Relaxed point defects in CdGaON (Pca21)

Each is one defect in a periodic cell, named by the atoms that it adds and removes. Nearby atoms may have rearranged, and its site needn't be the most stable one. Unless it was free, the lattice is the bulk crystal's, which may come from another functional.

One interstitial N atom (Cd16Ga16N17O16, charge -1), loosely relaxed in r2SCAN:
65
Lattice="-5.8029 -6.9203 5.3472 5.8029 -6.9203 5.3472 -5.8029 6.9203 5.3472" pbc="T T T"
Ga 2.299 -2.768 2.712
Cd -0.311 -1.024 2.667
Cd -2.917 0.964 2.747
N -0.66 -4.113 4.59
N -3.566 -2.782 4.597
N 2.248 -2.843 4.628
N -3.533 4.09 4.632
O -3.217 -5.858 4.931
O 2.605 -5.864 4.902
O -0.28 -1.065 4.946
O -3.066 1.031 5.077
Cd -5.386 0.984 5.23
Ga -2.426 -4.159 5.347
Cd -5.404 -5.916 5.38
Cd 0.398 -5.931 5.395
Ga 3.408 -4.194 5.363
Ga 0.481 -2.781 5.38
Ga -5.328 -2.722 5.379
Cd -2.492 -1.046 5.374
Ga -2.377 2.758 5.415
Ga -5.31 4.168 5.368
N -2.399 -3.992 7.252
N -5.229 -2.769 7.293
N 0.562 -2.833 7.298
N -5.241 4.048 7.279
N -0.229 -5.94 7.495
O -5.571 1.058 7.533
O -2.835 -7.981 7.584
O 3.31 -8.036 7.558
O -5.541 -5.843 7.655
O -2.637 -1.01 7.654
Cd -6.305 -0.965 7.919
Ga 2.345 -9.614 8.029
Cd -3.255 -5.873 7.978
Ga -0.651 -4.161 8.036
Cd -0.421 -1.012 8.009
Cd -3.377 1.03 7.956
Ga -6.396 2.71 8.026
Cd -0.629 -8.085 8.069
Ga -6.322 -4.127 8.059
Ga -3.49 -2.671 8.064
O 0.855 -6.387 8.419
N -0.619 -11.05 9.972
N -6.433 -4.077 9.971
N -0.673 -4.065 9.959
N -3.545 -2.79 9.977
O -6.128 -1.061 10.177
O -3.235 -5.85 10.264
O -0.268 -1.038 10.284
O -0.447 -8.024 10.391
Cd -5.444 -5.905 10.645
Cd -2.491 -0.986 10.645
Cd -2.631 -7.913 10.699
Ga -2.42 -4.173 10.724
Ga -5.312 -2.695 10.715
Cd -8.302 -0.994 10.675
N -2.282 -10.982 12.627
N -2.364 -4.116 12.641
N -5.227 -2.823 12.632
N -8.106 -4.071 12.674
O -5.571 -5.884 12.925
O -2.73 -7.97 12.975
Ga -3.482 -9.683 13.409
Cd -3.374 -5.907 13.353
Ga -6.338 -4.205 13.4

One interstitial N atom (Cd16Ga16N17O16, charge -3), loosely relaxed in r2SCAN:
65
Lattice="-5.8029 -6.9203 5.3472 5.8029 -6.9203 5.3472 -5.8029 6.9203 5.3472" pbc="T T T"
Cd -0.417 -0.856 2.614
O -1.492 0.557 3.907
N -0.533 -4.06 4.623
N -3.433 -2.737 4.603
O -3.026 -5.819 4.809
O 2.686 -5.816 4.807
Cd -5.277 -5.899 5.282
Cd 0.524 -5.855 5.339
Cd -2.397 -0.87 5.262
Ga -5.227 4.229 5.347
Ga -2.305 -4.131 5.351
Ga 0.649 -2.784 5.433
Ga -5.215 -2.713 5.368
O -0.059 -1.088 5.393
Cd -5.602 1.004 5.399
O -3.478 1.181 5.411
Ga -2.336 2.714 5.37
O 3.107 -8.001 7.331
N -2.201 -4.062 7.269
N 0.737 -2.934 7.341
N -5.155 -2.783 7.277
N -5.182 4.177 7.291
N -5.311 -5.849 7.446
O -2.527 -7.951 7.607
O 0.34 -5.881 7.642
O -2.567 -1.031 7.616
O -5.594 1.057 7.691
Cd -0.31 -1.009 7.787
Cd -3.327 1.041 7.829
Ga -3.389 -9.613 8.025
Ga 2.421 -9.602 8.01
Cd -0.343 -7.928 8
Cd -3.255 -5.873 8.002
Ga -6.26 -4.305 8.03
Ga -3.383 -2.714 8.002
Cd -6.188 -1.041 8.045
Cd 2.557 -5.938 8.077
Ga -0.468 -4.188 8.073
Ga -6.297 2.794 8.059
N -0.523 -10.989 9.92
N -3.434 -9.741 9.939
N -6.39 -3.914 9.942
N -3.477 -2.774 9.923
N -0.604 -4.048 9.978
N -9.245 -2.78 9.983
O -0.178 -1.047 10.092
O -0.302 -7.982 10.272
O -3.119 -5.827 10.329
O -6.021 -0.95 10.319
Cd -5.438 -5.866 10.515
Cd -2.371 -0.939 10.486
Ga -2.277 -11.097 10.687
Cd -2.527 -7.908 10.673
Ga -2.367 -4.11 10.723
Ga -5.224 -2.655 10.713
Cd -8.249 -0.955 10.677
N -2.223 -11.006 12.594
N -2.251 -4.067 12.639
N -8.031 -4.027 12.644
N -5.144 -2.798 12.623
O -5.478 -5.816 12.888
O -2.587 -7.959 12.952
Cd -3.292 -5.892 13.257
Ga -3.328 -9.682 13.413
Ga -6.279 -4.159 13.363

One interstitial N atom (Cd16Ga16N17O16, charge +2, atomic moments summing to 0.7 μB), loosely relaxed in r2SCAN:
65
Lattice="-5.8029 -6.9203 5.3472 5.8029 -6.9203 5.3472 -5.8029 6.9203 5.3472" pbc="T T T"
Cd -0.431 -0.992 2.672
N -0.385 -3.923 4.441
N 2.327 -2.785 4.641
N -3.495 4.09 4.646
N -3.513 -2.833 4.673
O 2.71 -5.877 4.925
O -3.345 -5.918 4.965
O -0.293 -1.015 4.953
O -3.141 1.026 5.045
N -0.765 -4.873 5.096
Cd -5.357 1.015 5.257
Cd -5.551 -5.928 5.371
Ga 3.432 -4.171 5.417
Ga -5.309 -2.709 5.431
Cd -2.497 -1.037 5.418
Ga -2.37 2.741 5.433
Ga -5.253 4.209 5.354
Ga 0.692 -2.485 5.499
Ga -2.814 -4.288 5.622
Cd 0.797 -6.397 5.728
N -5.204 -2.807 7.341
N 0.59 -2.821 7.341
N -5.165 4.168 7.276
N -2.357 -4.139 7.421
O -2.622 -7.947 7.641
O -5.557 -5.862 7.643
O -5.504 1.05 7.577
O 3.158 -7.972 7.656
O -2.63 -1.064 7.676
Ga -6.276 2.729 7.741
O 0.323 -5.892 7.815
Cd -6.224 -0.978 8.033
Cd -0.429 -0.99 8.048
Cd -3.299 1.005 7.995
Ga 2.369 -9.659 8.092
Ga -3.412 -9.63 8.063
Cd -0.453 -7.979 8.098
Ga -6.34 -4.172 8.09
Ga -0.546 -4.202 8.084
Ga -3.467 -2.707 8.141
Cd -3.388 -5.966 8.151
Cd 2.601 -5.904 8.156
N -0.62 -10.986 10.008
N -6.426 -4.112 10.001
N -0.627 -4.081 10.009
N -3.534 -2.813 10.041
O -0.261 -7.953 10.34
O -6.126 -1.11 10.301
O -0.276 -1.057 10.29
O -3.205 -5.879 10.392
Cd -5.424 -5.885 10.749
Ga -2.4 -4.188 10.748
Cd -2.429 -1.059 10.719
Cd -8.32 -0.999 10.713
Cd -2.428 -7.897 10.751
Ga -5.303 -2.774 10.777
N -2.305 -11.022 12.673
N -8.096 -4.084 12.689
N -2.303 -4.107 12.684
N -5.195 -2.82 12.693
O -2.638 -7.97 13.002
O -5.544 -5.869 13.011
Ga -3.421 -9.658 13.443
Cd -3.337 -5.922 13.368
Ga -6.338 -4.185 13.446

One interstitial N atom (Cd16Ga16N17O16, charge -2, atomic moments summing to 0.8 μB), loosely relaxed in r2SCAN:
65
Lattice="-5.8029 -6.9203 5.3472 5.8029 -6.9203 5.3472 -5.8029 6.9203 5.3472" pbc="T T T"
Cd -0.388 -0.934 2.614
O -1.322 0.629 3.705
N -0.545 -4.077 4.625
N -3.43 -2.73 4.613
O 2.695 -5.818 4.833
O -3.1 -5.811 4.865
Cd -2.346 -0.862 5.184
O -3.342 1.158 5.209
Cd -5.345 -5.927 5.254
O -0.092 -1.085 5.292
Ga -5.236 4.226 5.347
Cd 0.524 -5.857 5.351
Ga -2.318 -4.133 5.363
Ga 0.631 -2.779 5.428
Ga -5.209 -2.711 5.383
Cd -5.495 1.01 5.363
Ga -2.335 2.774 5.384
N -2.224 -4.081 7.284
N 0.705 -2.903 7.338
N -5.168 -2.806 7.293
N -5.179 4.164 7.29
O 3.116 -8.014 7.383
N -5.319 -5.819 7.454
O -2.538 -7.956 7.602
O 0.328 -5.879 7.647
O -2.588 -1.039 7.562
O -5.54 1.065 7.647
Cd -0.35 -1.011 7.799
Cd -3.293 1.018 7.858
Ga -3.393 -9.614 8.04
Ga 2.409 -9.624 8.024
Cd -0.351 -7.926 8.019
Cd -3.238 -5.893 8.035
Cd 2.553 -5.93 8.038
Ga -3.395 -2.715 8.011
Cd -6.175 -1.023 8.024
Ga -6.31 -4.283 8.072
Ga -0.478 -4.187 8.075
Ga -6.298 2.771 8.058
N -0.526 -10.987 9.935
N -3.472 -2.785 9.935
N -3.442 -9.729 9.951
N -0.594 -4.067 9.985
N -6.387 -3.915 9.979
N -9.258 -2.757 9.987
O -0.213 -1.057 10.112
O -0.282 -7.971 10.293
O -3.131 -5.837 10.329
O -6.016 -0.947 10.304
Cd -2.405 -0.953 10.529
Cd -5.416 -5.847 10.577
Ga -2.287 -11.082 10.699
Cd -2.504 -7.908 10.697
Ga -2.357 -4.13 10.732
Ga -5.219 -2.644 10.725
Cd -8.238 -0.939 10.669
N -2.248 -10.984 12.603
N -2.258 -4.086 12.649
N -5.157 -2.8 12.636
N -8.059 -4.047 12.653
O -5.501 -5.829 12.913
O -2.588 -7.946 12.973
Cd -3.307 -5.893 13.296
Ga -3.353 -9.66 13.416
Ga -6.295 -4.158 13.373

One interstitial Cd atom (Cd17Ga16N16O16, charge +2), loosely relaxed in r2SCAN:
65
Lattice="-5.8029 -6.9203 5.3472 5.8029 -6.9203 5.3472 -5.8029 6.9203 5.3472" pbc="T T T"
Cd -0.425 -1.013 2.666
N -3.531 -2.756 4.639
N 2.297 -2.834 4.646
N -3.618 3.922 4.575
N -0.616 -4.123 4.668
O 2.848 -5.899 4.828
O -3.137 -5.87 4.948
Cd 0.738 -5.847 4.92
O -0.248 -1.045 4.939
O -3.175 1.029 4.99
Cd -2.442 -0.996 5.341
Cd -5.399 -5.892 5.358
Ga 3.485 -4.178 5.366
Ga -2.41 -4.081 5.368
Ga 0.522 -2.73 5.392
Cd -5.373 1.061 5.407
Ga -2.379 2.725 5.403
Ga -5.316 4.16 5.429
Ga -5.26 -2.732 5.467
Cd -1.452 -6.388 6.461
N -2.319 -4.212 7.327
N 0.554 -2.827 7.299
N -5.175 4.114 7.334
N -5.189 -2.848 7.36
O 3.182 -7.964 7.614
O -5.612 -5.867 7.621
O -2.591 -1.123 7.614
O -2.579 -7.885 7.739
O 0.257 -5.898 7.733
O -5.456 1.07 7.735
Cd -6.195 -0.996 7.937
Cd -3.166 0.964 7.87
Cd 2.49 -5.942 8.03
Ga 2.312 -2.839 8.002
Ga -3.405 -9.616 8.07
Ga 2.378 -9.627 8.064
Ga -6.373 -4.177 8.084
Ga -0.537 -4.154 8.134
Ga -3.432 -2.762 8.099
Cd -0.392 -1.005 8.054
Ga -6.324 2.762 8.078
Cd -3.549 -5.88 8.292
Cd -0.321 -8.068 8.356
N -0.558 -10.975 9.983
N -6.431 -4.054 9.994
N -0.67 -4.104 10.032
N -3.541 -2.802 10.01
Cd -8.522 -1.131 10.187
O -6.165 -0.951 10.304
O -0.209 -1.044 10.318
O -0.308 -7.934 10.546
O -3.25 -5.868 10.486
Cd -5.503 -5.89 10.749
Ga -5.322 -2.661 10.75
Cd -2.423 -1.043 10.695
Cd -2.558 -7.937 10.762
Ga -2.421 -4.164 10.796
N -2.31 -11.062 12.627
N -8.077 -4.053 12.656
N -2.284 -4.078 12.701
N -5.188 -2.793 12.659
O -5.551 -5.868 13.01
O -2.663 -8.005 13.089
Cd -3.345 -5.884 13.282
Ga -6.317 -4.167 13.418

One interstitial Ga atom (Cd16Ga17N16O16, charge +3), loosely relaxed in r2SCAN:
65
Lattice="-5.8029 -6.9203 5.3472 5.8029 -6.9203 5.3472 -5.8029 6.9203 5.3472" pbc="T T T"
Cd -0.468 -1.022 2.65
N -3.52 -2.784 4.645
N -3.573 3.965 4.601
N -0.549 -4.076 4.664
O 2.72 -5.886 4.892
O -0.252 -1.028 4.927
O -3.189 1.018 4.926
Cd 0.567 -5.906 5.143
O -2.908 -5.946 5.181
Cd -5.313 -5.934 5.318
Ga -2.319 -4.034 5.329
Ga 3.46 -4.191 5.363
Ga 0.574 -2.689 5.375
Cd -2.456 -0.989 5.351
Cd -5.368 1.025 5.416
Ga -2.384 2.689 5.4
Ga -5.278 4.18 5.427
Ga -5.262 -2.752 5.452
Ga -1.919 -6.144 6.823
N -2.338 -4.263 7.336
N 3.438 -4.134 7.282
N 0.571 -2.82 7.293
N -5.145 4.144 7.331
O -0.113 -5.952 7.44
N -5.21 -2.864 7.353
O 3.126 -7.967 7.596
O -2.542 -7.736 7.617
O -5.669 -5.872 7.554
O -2.61 -1.129 7.621
O -5.459 1.071 7.694
O -8.402 -1.083 7.773
Cd 2.481 -5.949 8
Ga 2.322 -2.788 8.04
Cd -6.126 -0.987 7.982
Cd -3.22 0.985 7.969
Ga 2.391 -9.656 8.07
Ga -3.381 -9.587 8.051
Ga -6.424 -4.183 8.067
Ga -0.535 -4.116 8.125
Ga -3.459 -2.757 8.094
Cd -0.413 -1.025 8.086
Ga -6.259 2.766 8.094
Cd -0.282 -8.094 8.208
Cd -3.826 -5.733 8.578
N -0.558 -11.027 10.017
N -3.451 -9.696 9.967
N -6.415 -4.123 9.99
N -0.613 -4.122 10.016
N -3.494 -2.873 9.998
Cd -8.215 -1.239 10.327
O -0.241 -1.055 10.335
O -6.04 -1.038 10.314
O -0.252 -7.96 10.412
O -3.219 -5.884 10.614
Ga -5.267 -2.751 10.746
Cd -2.463 -1.03 10.669
Cd -2.455 -7.947 10.798
Ga -2.347 -4.172 10.834
Cd -5.547 -5.924 10.907
N -8.064 -4.06 12.661
N -2.233 -4.087 12.739
N -5.158 -2.884 12.653
O -5.487 -5.9 13.133
Cd -3.257 -5.921 13.303
Ga -6.311 -4.199 13.458

One interstitial Ga atom (Cd16Ga17N16O16, charge +1), loosely relaxed in r2SCAN:
65
Lattice="-5.8029 -6.9203 5.3472 5.8029 -6.9203 5.3472 -5.8029 6.9203 5.3472" pbc="T T T"
Cd -0.512 -1.041 2.66
N -0.593 -4.102 4.646
N -3.502 -2.765 4.627
N -3.495 4.156 4.619
N 2.284 -2.815 4.67
O -3.296 -5.77 4.778
O 2.661 -5.879 4.893
O -0.293 -1.057 4.94
O -3.153 1.093 4.967
Cd 0.471 -5.975 5.163
Cd -5.425 -5.931 5.309
Ga -2.398 -4.171 5.279
Cd -2.5 -0.97 5.336
Ga 3.418 -4.187 5.379
Ga -5.246 -2.806 5.412
Ga 0.519 -2.732 5.395
Cd -5.349 1.04 5.367
Ga -2.377 2.799 5.398
Ga -5.235 4.246 5.425
Ga -1.709 -6.308 6.837
N -2.276 -4.388 7.301
N -5.157 -2.952 7.301
N 0.579 -2.809 7.315
N -5.138 4.171 7.332
O 3.105 -7.944 7.582
O -5.706 -5.899 7.57
O -2.638 -1.14 7.603
O -5.448 1.09 7.647
O 0.166 -5.928 7.725
Cd -6.099 -1.013 7.798
Cd 2.453 -5.909 8.017
Cd -3.228 1.013 7.959
Ga 2.402 -9.655 8.052
Ga -3.397 -9.557 8.115
O -2.555 -7.723 8.097
Ga -6.413 -4.191 8.059
Ga -0.49 -4.141 8.144
Ga -3.421 -2.818 8.055
Cd -0.44 -1.025 8.065
Ga -6.26 2.772 8.077
Cd -0.261 -8.11 8.262
Cd -3.773 -5.807 8.478
N -0.626 -10.997 9.973
N -6.416 -4.118 9.976
N -0.557 -4.078 10.033
N -3.447 -2.919 9.955
O -5.823 -1.13 10.014
O -0.324 -1.055 10.315
Cd -8.107 -0.978 10.285
O -0.224 -7.971 10.484
O -3.233 -5.855 10.595
Cd -2.545 -1.03 10.646
Cd -2.482 -7.931 10.704
Ga -5.223 -2.774 10.684
Cd -5.556 -5.937 10.814
Ga -2.305 -4.174 10.807
N -2.355 -11.025 12.644
N -5.154 -2.871 12.618
N -2.216 -4.056 12.697
N -8.093 -4.007 12.659
O -2.576 -7.969 13.032
O -5.596 -5.895 13.028
Cd -3.338 -5.885 13.232
Ga -3.452 -9.645 13.39
Ga -6.339 -4.182 13.416

O in place of one Cd atom (Cd15Ga16N16O17, charge +2), loosely relaxed in r2SCAN:
64
Lattice="-5.8029 -6.9203 5.3472 5.8029 -6.9203 5.3472 -5.8029 6.9203 5.3472" pbc="T T T"
Cd -0.357 -0.975 2.487
N -0.594 -4.09 4.634
N -3.481 -2.798 4.645
N 2.321 -2.823 4.648
N -3.533 4.088 4.645
O -0.223 -1.063 4.841
O 2.593 -5.9 4.932
O -3.109 -5.834 4.909
O -3.207 1.03 5.019
Cd -2.339 -0.971 5.341
Cd 0.34 -5.929 5.354
O -5.395 -5.613 5.385
Ga -2.347 -4.193 5.404
Ga 0.501 -2.704 5.392
Cd -5.44 1.003 5.355
Ga -2.429 2.733 5.395
Ga -5.302 4.17 5.394
Ga 3.067 -4.253 5.56
Ga -5.035 -2.433 5.566
N -2.289 -4.088 7.311
N 0.6 -2.798 7.305
N -5.185 4.06 7.31
N -5.208 -2.783 7.382
O -2.651 -7.991 7.639
O 0.289 -5.86 7.632
O -2.602 -1.07 7.601
O -5.559 1.025 7.624
O 3.191 -7.963 7.654
Cd -3.31 -5.913 7.932
O -5.513 -5.838 7.949
Cd -0.461 -7.896 7.984
Cd -3.359 0.949 7.983
Ga -3.442 -9.661 8.071
Ga 2.404 -9.638 8.063
Cd 2.468 -5.957 8.115
Ga -6.336 -4.171 8.127
Ga -0.524 -4.176 8.068
Ga -3.387 -2.734 8.109
Cd -6.299 -0.978 8.114
Cd -0.382 -0.974 8.126
Ga -6.34 2.727 8.066
N -0.624 -4.114 9.982
N -3.516 -2.799 10.013
N -6.447 -4.044 10.051
N -0.125 -11.606 10.282
O -0.307 -8.02 10.276
O -3.134 -5.87 10.253
O -0.286 -1.079 10.342
O -6.152 -1.04 10.365
Cd -5.347 -5.935 10.46
Cd -2.524 -7.9 10.716
Ga -2.384 -4.196 10.743
Ga -5.274 -2.675 10.734
Cd -8.429 -0.97 10.701
Cd -2.437 -1.008 10.722
N -2.294 -11.047 12.701
N -8.126 -4.137 12.699
N -2.307 -4.104 12.665
N -5.182 -2.779 12.69
O -5.527 -5.879 12.815
O -2.659 -7.968 12.979
Ga -6.298 -4.237 12.978
Ga -3.46 -9.629 13.437
Cd -3.354 -5.906 13.388

O in place of one Cd atom (Cd15Ga16N16O17, charge -2), loosely relaxed in r2SCAN:
64
Lattice="-5.8029 -6.9203 5.3472 5.8029 -6.9203 5.3472 -5.8029 6.9203 5.3472" pbc="T T T"
Cd -0.38 -1.016 2.508
N -3.493 -2.806 4.63
N 2.282 -2.78 4.646
N -3.524 4.066 4.646
N -0.589 -4.061 4.65
O -2.912 -5.892 4.896
O 2.559 -5.847 4.902
O -0.292 -1.064 4.912
O -3.175 1.044 5.004
Cd 0.353 -5.905 5.336
Ga -2.37 -4.19 5.386
Ga 3.353 -4.191 5.407
Ga -5.236 -2.694 5.406
Ga 0.516 -2.69 5.408
Cd -2.436 -1.016 5.361
Cd -5.397 0.981 5.376
Ga -2.327 2.747 5.389
Ga -5.294 4.132 5.389
O -5.964 -5.066 5.723
N -2.298 -4.078 7.311
N -5.182 -2.756 7.314
N 0.586 -2.789 7.333
N -5.18 4.029 7.309
O -2.623 -7.991 7.629
O 3.163 -7.964 7.624
O 0.28 -5.866 7.622
O -2.588 -1.042 7.644
O -5.558 1.006 7.66
Ga -6.277 -4.308 7.802
Cd -3.334 -5.915 7.882
Cd -0.413 -7.932 7.964
Cd -3.33 0.998 7.977
Ga -3.429 -9.668 8.077
Ga 2.38 -9.656 8.058
Cd 2.496 -5.919 8.063
Ga -0.534 -4.181 8.066
Ga -3.428 -2.714 8.09
Cd -6.276 -1.055 8.123
Ga -6.345 2.715 8.089
O -5.466 -5.971 8.165
Cd -0.358 -0.951 8.17
N -6.44 -4.014 9.887
N -0.613 -4.164 9.983
N -3.497 -2.783 10.012
N -0.648 -10.966 10.071
O -0.273 -7.962 10.248
O -3.149 -5.862 10.261
O -0.294 -1.154 10.367
O -6.099 -1.044 10.391
Cd -5.407 -5.888 10.516
Cd -2.491 -7.891 10.688
Ga -2.383 -4.194 10.737
Ga -5.288 -2.755 10.737
Cd -8.394 -1.012 10.688
Cd -2.434 -0.934 10.679
N -2.347 -11.033 12.657
N -8.068 -4.108 12.685
N -2.299 -4.117 12.661
N -5.201 -2.852 12.681
O -5.535 -5.877 12.864
O -2.653 -7.972 12.971
Ga -3.441 -9.665 13.425
Cd -3.385 -5.906 13.447
Ga -6.298 -4.256 13.453

O in place of one Cd atom (Cd15Ga16N16O17, charge +1, atomic moments summing to 0.8 μB), loosely relaxed in r2SCAN:
64
Lattice="-5.8029 -6.9203 5.3472 5.8029 -6.9203 5.3472 -5.8029 6.9203 5.3472" pbc="T T T"
Cd -0.355 -0.978 2.458
N -0.587 -4.109 4.647
N -3.457 -2.776 4.649
N 2.325 -2.825 4.658
N -3.526 4.071 4.655
O -0.226 -1.085 4.833
O 2.604 -5.902 4.922
O -3.128 -5.823 4.918
O -3.191 1.029 5.031
O -5.548 -5.334 5.21
Cd 0.364 -5.94 5.363
Ga -2.356 -4.184 5.408
Ga 0.505 -2.715 5.404
Cd -2.342 -0.986 5.372
Cd -5.427 0.968 5.358
Ga -2.395 2.733 5.416
Ga -5.304 4.138 5.4
Ga 3.138 -4.254 5.527
Ga -5.089 -2.532 5.521
N -2.285 -4.091 7.319
N 0.606 -2.804 7.321
N -5.181 4.035 7.321
N -5.193 -2.781 7.374
O -2.653 -7.992 7.631
O 3.187 -7.963 7.633
O 0.309 -5.87 7.636
O -2.575 -1.065 7.638
O -5.552 1.009 7.636
Cd -3.343 -5.911 7.916
Cd -0.457 -7.905 7.973
O -5.527 -5.857 7.967
Cd -3.347 0.951 7.977
Ga -3.438 -9.666 8.077
Ga 2.409 -9.638 8.071
Cd 2.499 -5.953 8.117
Ga -6.317 -4.177 8.106
Ga -0.522 -4.192 8.073
Ga -3.392 -2.728 8.11
Cd -6.274 -1.003 8.129
Ga -6.342 2.708 8.076
Cd -0.354 -0.974 8.179
N -0.62 -4.154 9.987
N -6.441 -4.043 10.03
N -3.516 -2.808 10.02
N -0.278 -11.271 10.066
O -0.31 -8.036 10.267
O -3.148 -5.879 10.252
O -0.271 -1.113 10.382
O -6.157 -1.047 10.393
Cd -5.371 -5.943 10.47
Cd -2.521 -7.896 10.728
Ga -2.386 -4.208 10.746
Cd -8.455 -0.96 10.689
Cd -2.423 -1.014 10.702
Ga -5.279 -2.701 10.755
N -2.285 -11.041 12.695
N -8.103 -4.133 12.713
N -2.304 -4.113 12.67
N -5.183 -2.803 12.705
O -5.526 -5.906 12.801
O -2.645 -7.972 12.996
Ga -6.284 -4.263 13.131
Ga -3.445 -9.643 13.442
Cd -3.366 -5.907 13.398

O in place of one Cd atom (Cd15Ga16N16O17, charge -1, atomic moments summing to 0.8 μB), loosely relaxed in r2SCAN:
64
Lattice="-5.8029 -6.9203 5.3472 5.8029 -6.9203 5.3472 -5.8029 6.9203 5.3472" pbc="T T T"
Cd -0.371 -0.985 2.475
N -3.526 4.071 4.642
N -0.583 -4.086 4.652
N -3.487 -2.794 4.652
N 2.324 -2.796 4.658
O 2.598 -5.848 4.931
O -0.256 -1.082 4.872
O -3.043 -5.861 4.972
O -3.169 1.035 4.993
Cd 0.377 -5.913 5.354
Ga -2.358 -4.184 5.402
Ga 3.342 -4.196 5.44
Ga -5.218 -2.684 5.439
Ga 0.525 -2.708 5.406
Cd -2.394 -1.013 5.372
Cd -5.393 0.965 5.36
Ga -2.373 2.743 5.408
Ga -5.294 4.124 5.403
N -2.285 -4.078 7.323
N -5.19 -2.806 7.337
N 0.596 -2.788 7.331
N -5.185 4.038 7.325
O -2.64 -7.984 7.626
O 3.172 -7.964 7.622
O 0.301 -5.861 7.634
O -5.549 1.014 7.644
O -2.585 -1.048 7.654
Cd -3.369 -5.905 7.853
Cd -0.441 -7.903 7.993
Cd -3.333 0.983 7.996
Ga -3.437 -9.659 8.08
Ga 2.384 -9.644 8.077
O -5.523 -5.896 8.093
Cd 2.51 -5.927 8.064
Ga -6.312 -4.203 8.079
Ga -0.527 -4.179 8.079
Ga -3.412 -2.723 8.097
Cd -6.263 -1.028 8.084
Ga -6.349 2.714 8.087
Cd -0.346 -0.943 8.197
N -0.554 -11.03 9.964
N -0.614 -4.169 9.996
N -6.439 -4.016 10.009
N -3.504 -2.793 10.016
O -3.155 -5.859 10.229
O -0.295 -8.001 10.283
O -0.289 -1.157 10.395
O -6.108 -1.03 10.352
Cd -5.386 -5.922 10.515
O -0.173 -12.189 10.58
Cd -2.514 -7.868 10.712
Ga -2.388 -4.204 10.747
Cd -8.396 -0.993 10.677
Cd -2.434 -0.965 10.681
Ga -5.276 -2.707 10.762
N -2.285 -11.028 12.672
N -8.111 -4.114 12.681
N -2.315 -4.124 12.676
N -5.199 -2.801 12.692
O -5.544 -5.873 12.835
O -2.652 -7.959 12.992
Ga -6.318 -4.232 13.316
Ga -3.439 -9.655 13.425
Cd -3.407 -5.895 13.49

O in place of one Ga atom (Cd16Ga15N16O17, charge +1), loosely relaxed in r2SCAN:
64
Lattice="-5.8029 -6.9203 5.3472 5.8029 -6.9203 5.3472 -5.8029 6.9203 5.3472" pbc="T T T"
O -2.676 -1.08 2.468
Cd -0.439 -1.037 2.746
N 2.292 -2.805 4.646
N -0.666 -4.059 4.659
N -3.506 4.114 4.681
N -3.739 -3.018 4.788
O -3.138 -5.964 4.935
O 2.766 -5.811 4.957
O -0.377 -1.056 5.026
O -3.139 1.068 4.972
Cd 0.445 -5.928 5.244
Cd -2.642 -1.051 5.287
Cd -5.303 -6.023 5.375
O -5.137 -3.012 5.442
Ga 0.507 -2.725 5.427
Cd -5.34 1.189 5.416
Ga -2.345 2.756 5.41
Ga -5.284 4.23 5.409
Ga -2.38 -4.33 5.466
N -5.119 -3.005 6.989
N 0.613 -2.8 7.34
N -5.199 4.119 7.33
N -2.272 -4.186 7.351
O 0.289 -5.867 7.543
O -2.664 -1.067 7.542
O -2.577 -7.983 7.617
O -5.526 -5.936 7.64
Cd -6.154 -1.033 7.62
O -5.492 1.093 7.719
Cd 2.453 -5.893 8.035
Ga -6.343 -4.276 8.018
Ga -3.354 -2.765 8
Cd -0.447 -0.993 8.007
Cd -3.277 1.003 8.023
Ga 2.268 -9.681 8.083
Ga -3.422 -9.636 8.067
Cd -3.313 -5.976 8.089
Ga -0.496 -4.2 8.078
Ga -6.353 2.762 8.087
Cd -0.394 -7.868 8.293
N -6.389 -4.067 9.935
N -3.525 -2.775 9.922
N -0.642 -4.026 9.989
O -6.006 -1.035 10.018
N -0.36 -10.992 10.139
O -0.337 -1.043 10.296
O -3.293 -5.802 10.354
O -0.437 -7.63 10.478
Cd -2.573 -7.865 10.687
Cd -5.484 -5.91 10.749
Ga -2.409 -4.156 10.738
Ga -5.288 -2.665 10.681
Cd -8.136 -1.048 10.681
Ga -2.339 -11.017 10.802
Cd -2.52 -0.994 10.77
N -5.251 -2.704 12.632
N -2.3 -11.011 12.692
N -8.049 -4.093 12.712
N -2.338 -4.067 12.687
O -2.601 -7.985 12.981
O -5.527 -5.825 13.065
Cd -3.278 -5.951 13.346
Ga -6.269 -4.111 13.433
Ga -3.427 -9.627 13.456

O in place of one Ga atom (Cd16Ga15N16O17, charge -1), loosely relaxed in r2SCAN:
64
Lattice="-5.8029 -6.9203 5.3472 5.8029 -6.9203 5.3472 -5.8029 6.9203 5.3472" pbc="T T T"
Cd -0.462 -0.989 2.683
N 2.264 -2.816 4.608
N -3.532 4.149 4.601
N -0.641 -4.058 4.658
O -3.145 1.096 4.794
N -3.606 -2.845 4.93
O -3.141 -5.873 4.979
O -0.368 -1.054 4.959
O 2.347 -5.932 5.305
Ga -2.375 2.768 5.285
Cd 0.182 -5.981 5.36
Cd -5.339 -5.799 5.374
Ga 3.35 -4.238 5.376
Ga 0.505 -2.708 5.406
Cd -2.603 -0.916 5.418
Cd -5.292 1.177 5.417
Ga -5.277 4.252 5.405
Ga -2.34 -4.216 5.48
O -4.857 -3.209 5.66
N -4.959 -2.886 7.096
N 0.622 -2.782 7.324
N -5.213 4.153 7.323
N -2.23 -4.128 7.377
O -2.564 -7.986 7.614
Cd -6.09 -0.994 7.613
O -5.475 -5.869 7.662
O 0.221 -5.894 7.668
O -2.571 -1.007 7.688
O -5.411 1.129 7.72
O 3.114 -8.024 7.796
Cd 2.449 -5.892 7.872
Ga -3.423 -9.656 8.021
Cd -3.238 -5.95 8.042
Ga -6.273 -4.157 7.975
Ga -0.471 -4.175 8.12
Ga -3.29 -2.719 8.105
Cd -0.346 -0.907 8.071
Ga -6.321 2.766 8.092
Ga 2.258 -9.683 8.191
Cd -3.164 1.066 8.307
Cd -0.377 -7.963 8.356
N -1.091 -11.789 9.641
N -6.385 -4.027 9.891
N -0.628 -4.023 10.029
N -3.506 -2.77 10.012
O -6.084 -1.085 10.06
O -3.199 -5.819 10.31
O -0.282 -1.01 10.345
O -0.398 -7.663 10.522
Cd -5.424 -5.904 10.531
Cd -2.541 -7.918 10.677
Ga -5.29 -2.674 10.736
Cd -8.221 -1.026 10.674
Ga -2.39 -4.155 10.792
Cd -2.466 -0.964 10.767
N -8.151 -4.093 12.523
N -2.239 -10.962 12.62
O -5.434 -5.859 12.746
N -2.327 -4.064 12.74
N -5.268 -2.797 12.697
O -2.568 -7.95 12.969
Ga -6.392 -4.272 13.308
Ga -3.395 -9.612 13.39
Cd -3.295 -5.937 13.36
